Relaxed structures from a DFT study of a Si dangling bond (backed by two Si and one Ge, a centre of the Pb family) near the interface of SiO2 on Si0.75Ge0.25(001) strained to Si

They can include metastable forms and reference structures, such as a clean host or a free molecule. Learned potentials proposed many of the starting structures, and made any amorphous part.

A reaction's end (Ge20H7O70Si113, net moment 1 μB), relaxed in HSE06:
210
Lattice="10.8886 0 0 0 10.8886 0 0.5327 0.1803 30.2467" pbc="T T T"
O 2.833 8.211 0.163
O 8.334 2.735 0.255
Si 4.423 4.139 0.625
Si 1.679 7.114 0.595
Si 3.948 9.335 0.638
Si 1.3 1.284 0.698
Si 9.165 9.126 0.738
Si 7.26 1.589 0.759
Si 9.456 3.796 0.835
Si 7.476 7.397 0.759
Si 2.838 5.436 1.84
Si 5.6 8.219 1.933
Si 2.832 0.049 1.972
Si 5.691 2.787 2.043
Si 8.337 5.543 1.963
Si 0.111 8.218 1.955
Si 8.306 10.869 2.08
Si 0.064 2.616 2.16
Si 4.222 6.795 3.246
Si 4.222 1.423 3.311
Si 1.518 4.085 3.293
Si 1.48 9.565 3.336
Si 7.01 4.169 3.382
Si 9.714 6.826 3.362
Si 6.869 9.568 3.389
Si 9.626 1.295 3.502
Si 2.886 8.188 4.634
Si 2.886 2.782 4.69
Ge 0.158 5.425 4.733
Ge 5.547 5.466 4.727
Si 8.311 8.208 4.689
Ge 5.521 0.04 4.764
Si 8.324 2.775 4.754
Ge 0.133 10.838 4.825
Ge 1.528 1.419 6.129
Ge 6.942 1.428 6.147
Si 4.197 4.1 6.134
Si 9.675 4.077 6.148
Ge 1.551 6.848 6.103
Ge 6.958 6.861 6.123
Si 4.168 9.517 6.114
Si 9.617 9.496 6.171
Si 11.017 2.747 7.532
Si 5.554 2.774 7.513
Si 8.319 5.445 7.487
Si 2.881 5.469 7.519
Si 5.555 8.216 7.502
Si 11.017 8.17 7.496
Si 2.859 10.892 7.496
Si 8.299 10.905 7.52
Si 4.201 1.393 8.835
Si 9.664 6.811 8.841
Si 1.49 9.536 8.842
Si 9.636 1.392 8.888
Si 1.52 4.09 8.86
Si 6.956 4.099 8.851
Si 4.214 6.859 8.884
Si 6.925 9.556 8.869
Si 2.89 2.749 10.217
Ge 11.014 5.432 10.236
Ge 5.591 5.456 10.242
Si 2.865 8.245 10.241
Si 8.311 8.18 10.177
Ge 5.535 10.931 10.25
Ge 11.003 10.873 10.245
Si 8.279 2.759 10.257
Ge 1.544 1.378 11.623
Si 4.231 4.075 11.623
Si 9.635 4.094 11.637
Ge 1.518 6.841 11.628
Ge 6.988 6.853 11.649
Si 9.607 9.493 11.601
Ge 6.883 1.434 11.705
Si 4.169 9.605 11.673
Si 11.026 2.735 12.943
Si 2.942 5.458 12.973
Si 10.947 8.145 12.981
Si 5.572 8.253 12.954
Si 8.246 10.827 12.957
Si 5.491 2.801 13.146
Si 8.341 5.455 13.054
Si 2.849 10.944 13.13
Si 9.643 1.311 14.192
Si 1.532 4.105 14.213
Si 4.292 6.877 14.305
Si 1.433 9.458 14.313
Si 6.961 4.151 14.43
Si 6.902 9.521 14.394
Si 9.668 6.818 14.451
Si 4.124 1.477 14.588
Si 8.352 2.656 15.587
Si 2.844 8.133 15.636
Si 10.905 10.794 15.575
Ge 11.151 5.402 15.724
Ge 5.762 5.726 15.797
Si 8.279 8.207 15.789
Ge 5.574 10.905 15.855
O 1.06 0.9 16.39
Si 3.53 2.524 16.721
Si 10.008 3.679 16.842
Si 7.289 1.205 17.077
Si 1.848 6.564 17.063
Si 3.98 9.545 17.085
Si 9.397 9.789 17.053
Si 4.311 4.631 17.219
Si 0.677 2.091 17.447
Ge 6.974 7.131 17.494
H 2.168 10.812 17.471
H 4.333 1.603 17.572
O 2.144 2.739 17.606
O 3.047 5.599 17.615
O 8.348 10.943 17.594
O 2.872 10.375 17.969
H 9.557 4.124 18.167
O 6.822 2.16 18.319
O 1.107 7.236 18.342
O 10.008 9.006 18.357
O 5.238 4.359 18.538
Si 5.387 8.547 18.615
O 10.996 1.312 18.745
Si 10.677 7.735 19.117
Si 6.443 3.487 19.164
O 9.641 6.484 19.215
O 7.736 4.457 19.322
Si 8.085 6.047 19.43
O 5.934 9.865 19.451
O 4.799 7.532 19.765
Si 10.872 1.324 20.349
O 5.924 3.025 20.601
O 11.124 8.231 20.584
O 9.306 1.277 20.792
O 0.696 2.672 20.841
O 0.688 10.871 20.931
O 4.636 0.788 21.041
O 7.78 6.418 20.994
Si 5.639 10.419 20.952
O 3.301 3.02 21.178
Si 4.735 2.349 21.447
Si 4.587 7.681 21.367
O 1.616 5.001 21.612
Si 10.956 9.511 21.553
O 7.039 10.908 21.566
Si 1.823 3.384 21.741
O 3.061 7.291 21.707
O 4.952 9.206 21.78
O 9.367 9.745 21.786
Si 8.589 0.272 21.85
O 5.539 6.693 22.207
Si 7.042 6.155 22.418
Si 2.333 6.115 22.537
O 7.006 4.59 22.855
O 5.201 2.576 22.982
O 0.785 9.228 22.962
O 1.577 2.827 23.234
O 8.738 0.911 23.315
O 3.46 5.294 23.353
O 1.319 6.753 23.611
O 7.721 6.999 23.62
Si 6.21 3.537 23.807
H 2.017 3.231 23.985
Si 0.669 8.132 24.138
O 10.027 7.832 24.478
O 7.212 2.587 24.641
Si 8.078 1.227 24.741
O 5.346 4.395 24.874
Si 3.923 5.145 24.879
Si 8.607 7.276 24.942
O 7.157 10.847 25.186
O 2.757 4.223 25.535
O 1.393 8.684 25.452
O 4.048 6.591 25.568
O 9.304 1.48 25.762
O 8.78 5.877 25.751
O 7.964 8.414 25.907
O 5.441 8.845 25.963
H 2.849 10.649 26.093
Si 6.876 9.585 26.169
O 0.761 2.713 26.378
Si 2.148 9.48 26.635
Si 4.534 7.684 26.656
Si 2.034 3.595 26.833
Si 10.158 2.273 26.868
O 9.375 3.657 27.211
Si 8.987 5.235 27.221
O 3.235 8.431 27.267
O 3.117 2.658 27.575
O 5.302 4.178 27.648
O 1.074 9.988 27.737
O 6.913 10.203 27.671
O 1.615 4.812 27.796
O 5.381 6.858 27.772
O 5.364 1.478 27.979
O 7.602 5.407 28.027
O 10.184 6.068 27.954
O 10.355 1.225 28.095
Si 4.569 2.856 28.247
Si 6.025 5.475 28.321
Si 6.15 0.269 28.729
Si 0.589 5.558 28.789
Si 11.03 10.799 28.777
O 9.932 9.781 29.409
O 1.407 6.748 29.512
H 7.729 7.337 29.573
O 5.105 10.241 29.557
O 7.221 0.977 29.7
O 4.417 3.164 29.83
O 10.934 4.485 29.857
O 5.79 5.386 29.927
H 2.388 2.416 29.984
O 0.992 0.367 30.068
